Relaxed structures from a DFT study of a free-standing (001) film of 6 cation layers cut from antipolar orthorhombic (Pbca) ZrO2; indexed on a 10.1 × 5.3 × 5.1 Å cell, at +3% biaxial strain, bare

They can include metastable forms, forms that only their symmetry keeps from distorting, and reference structures, such as a clean host or a free molecule. Many lattices were held, and may come from another functional. Learned potentials proposed many of the starting structures, and made any amorphous part.

A bulk crystal (ZrO2), relaxed in r2SCAN+rVV10 with the lattice of the film's plane held:
{"group": "Pbca", "cell": {"a": 4.981, "b": 10.37, "c": 5.421}, "sites": [["O", "8c", 0.0015, 0.0199, 0.2391], ["O", "8c", 0.1269, 0.7113, 0.8732], ["Zr", "8c", 0.2492, 0.1163, 0.5347]]}

A film (48 O and 24 Zr atoms), relaxed in r2SCAN+rVV10:
72
Lattice="5.4206 0 0 0 10.3705 0 0 0 29.5" pbc="T T F"
O 2.009 8.269 6.989
O 4.341 0.237 7.341
O 2.053 5.262 7.373
O 1.104 2.498 7.721
Zr 1.12 6.891 8.061
Zr 3.382 9.085 8.178
Zr 5.256 1.361 8.67
Zr 2.162 3.871 8.751
O 4.954 8.032 8.901
O 2.299 7.629 9.451
O 1.077 0.069 9.677
O 3.786 2.521 9.691
O 0.899 5.275 9.679
O 3.564 5.047 9.897
O 3.75 10.238 9.859
O 1.091 2.651 10.333
Zr 2.463 1.114 10.945
Zr 5.093 4.119 10.94
Zr 5.263 9.094 10.945
Zr 2.521 6.404 11.094
O 0.705 7.4 11.733
O 3.529 8.091 11.793
O 4.199 0.169 12.24
O 1.403 4.936 12.226
O 1.363 10.106 12.173
O 4.044 5.414 12.313
O 4.606 2.916 12.665
O 2.003 2.149 12.814
Zr 0.191 1.193 13.456
Zr 2.863 3.941 13.508
Zr 0.186 6.394 13.52
Zr 2.959 9.156 13.515
O 2.041 7.402 14.187
O 4.75 8.126 14.27
O 1.304 5.014 14.733
O 1.403 10.175 14.725
O 4.022 0.193 14.777
O 4.121 5.355 14.769
O 0.675 2.243 15.231
O 3.384 2.967 15.315
Zr 2.465 1.213 15.987
Zr 5.239 3.975 15.982
Zr 2.562 6.427 15.993
Zr 5.233 9.175 16.045
O 3.422 8.22 16.687
O 0.819 7.452 16.837
O 1.381 4.955 17.189
O 4.062 0.261 17.33
O 4.022 5.432 17.276
O 1.226 10.2 17.261
O 1.896 2.278 17.709
O 4.72 2.968 17.768
Zr 2.904 3.965 18.408
Zr 0.162 1.274 18.557
Zr 0.333 6.25 18.562
Zr 2.961 9.254 18.557
O 4.334 7.718 19.169
O 1.672 0.128 19.641
O 1.861 5.32 19.606
O 4.527 5.094 19.822
O 1.639 7.846 19.811
O 4.344 10.301 19.828
O 3.131 2.738 20.05
O 0.475 2.335 20.6
Zr 3.264 6.497 20.751
Zr 0.169 9.008 20.831
Zr 2.05 1.28 21.321
Zr 4.31 3.477 21.44
O 4.322 7.87 21.781
O 3.376 5.104 22.129
O 1.087 10.13 22.159
O 3.421 2.097 22.511

A film (48 O and 24 Zr atoms), relaxed in r2SCAN+rVV10:
72
Lattice="5.4206 0 0 0 10.3705 0 0 0 29.2" pbc="T T F"
O 2.01 8.254 6.996
O 4.346 0.231 7.355
O 2.054 5.245 7.402
O 1.108 2.484 7.761
Zr 1.12 6.88 8.073
Zr 3.383 9.073 8.183
Zr 5.247 1.35 8.697
Zr 2.163 3.862 8.788
O 4.954 8.024 8.908
O 2.299 7.613 9.458
O 1.064 0.061 9.704
O 3.789 2.515 9.731
O 0.896 5.265 9.709
O 3.563 5.039 9.929
O 3.731 10.23 9.863
O 1.094 2.645 10.376
Zr 2.462 1.103 10.969
Zr 5.095 4.116 10.973
Zr 5.251 9.09 10.96
Zr 2.508 6.399 11.116
O 0.683 7.389 11.741
O 3.502 8.1 11.778
O 4.205 0.18 12.236
O 1.356 10.11 12.194
O 1.402 4.932 12.262
O 4.038 5.409 12.343
O 4.618 2.917 12.72
O 2.004 2.147 12.873
Zr 0.194 1.19 13.49
Zr 2.878 3.938 13.543
Zr 2.936 9.133 13.509
Zr 0.182 6.386 13.553
O 2.036 7.355 14.161
O 4.732 8.152 14.212
O 4 0.2 14.743
O 1.398 10.161 14.741
O 1.295 4.955 14.768
O 4.125 5.342 14.806
O 0.697 2.205 15.359
O 3.421 2.952 15.38
Zr 2.536 1.195 16.019
Zr 2.518 6.36 16.007
Zr 5.225 9.175 16.001
Zr 5.26 3.954 16.06
O 0.675 7.389 16.646
O 3.381 8.143 16.65
O 4.122 0.193 17.245
O 1.411 4.976 17.26
O 3.986 5.365 17.284
O 1.286 10.172 17.253
O 2.087 2.195 17.924
O 4.802 2.972 17.947
Zr 0.149 6.4 18.483
Zr 2.861 9.134 18.475
Zr 0.255 1.152 18.567
Zr 2.96 4.006 18.578
O 1.829 7.449 19.231
O 4.538 8.084 19.229
O 4.124 0.163 19.716
O 1.415 4.997 19.725
O 4.272 5.317 19.776
O 1.558 10.215 19.757
O 0.804 2.168 20.488
O 3.512 2.988 20.496
Zr 2.712 1.156 20.854
Zr 0.002 3.998 20.859
Zr 1.936 6.607 21.237
Zr 4.645 8.918 21.234
O 3.622 7.361 21.825
O 0.911 8.166 21.821
O 3.574 0.032 22.198
O 0.869 5.12 22.204

A film (48 O and 24 Zr atoms), relaxed in r2SCAN+rVV10:
72
Lattice="5.4206 0 0 0 10.3705 0 0 0 29.1" pbc="T T F"
O 2.002 8.276 6.988
O 4.333 0.252 7.347
O 2.038 5.266 7.383
O 1.106 2.504 7.739
Zr 1.11 6.901 8.06
Zr 3.367 9.101 8.183
Zr 5.252 1.367 8.68
Zr 2.16 3.88 8.767
O 4.944 8.046 8.895
O 2.288 7.635 9.449
O 1.085 0.074 9.668
O 3.795 2.54 9.712
O 0.896 5.279 9.697
O 3.562 5.062 9.9
O 3.752 10.258 9.859
O 1.097 2.658 10.357
Zr 5.086 4.13 10.947
Zr 5.267 9.102 10.94
Zr 2.464 1.12 10.956
Zr 2.517 6.415 11.101
O 0.698 7.403 11.726
O 3.52 8.115 11.756
O 4.205 0.189 12.235
O 1.362 10.123 12.162
O 1.407 4.946 12.255
O 4.049 5.427 12.313
O 4.604 2.93 12.694
O 1.994 2.159 12.859
Zr 0.181 1.207 13.471
Zr 2.865 3.955 13.521
Zr 0.201 6.401 13.536
Zr 2.959 9.142 13.49
O 2.072 7.366 14.135
O 4.767 8.167 14.191
O 1.399 10.171 14.693
O 4.004 0.202 14.76
O 1.3 4.982 14.787
O 4.125 5.36 14.757
O 0.66 2.218 15.33
O 3.387 2.97 15.353
Zr 2.467 1.187 15.973
Zr 5.19 3.994 16.021
Zr 2.544 6.399 16.003
Zr 5.25 9.172 15.999
O 0.72 7.359 16.598
O 3.425 8.209 16.603
O 3.945 5.353 17.225
O 1.253 10.215 17.196
O 4.078 0.243 17.284
O 1.359 4.964 17.303
O 1.965 2.209 17.861
O 4.679 2.997 17.89
Zr 0.108 1.228 18.493
Zr 2.809 3.969 18.504
Zr 0.329 6.439 18.505
Zr 3.037 9.145 18.495
O 2.173 7.348 18.991
O 4.884 8.239 18.983
O 4.165 5.463 19.622
O 1.451 10.122 19.609
O 4.058 0.222 19.916
O 1.351 4.989 19.93
O 0.68 2.247 20.35
O 3.385 2.963 20.362
Zr 2.285 1.101 20.853
Zr 4.996 4.109 20.857
Zr 2.816 6.56 21.008
Zr 0.105 9.02 21.002
O 1.003 7.331 21.443
O 3.715 8.251 21.442
O 1.203 0.043 22.104
O 3.915 5.167 22.112
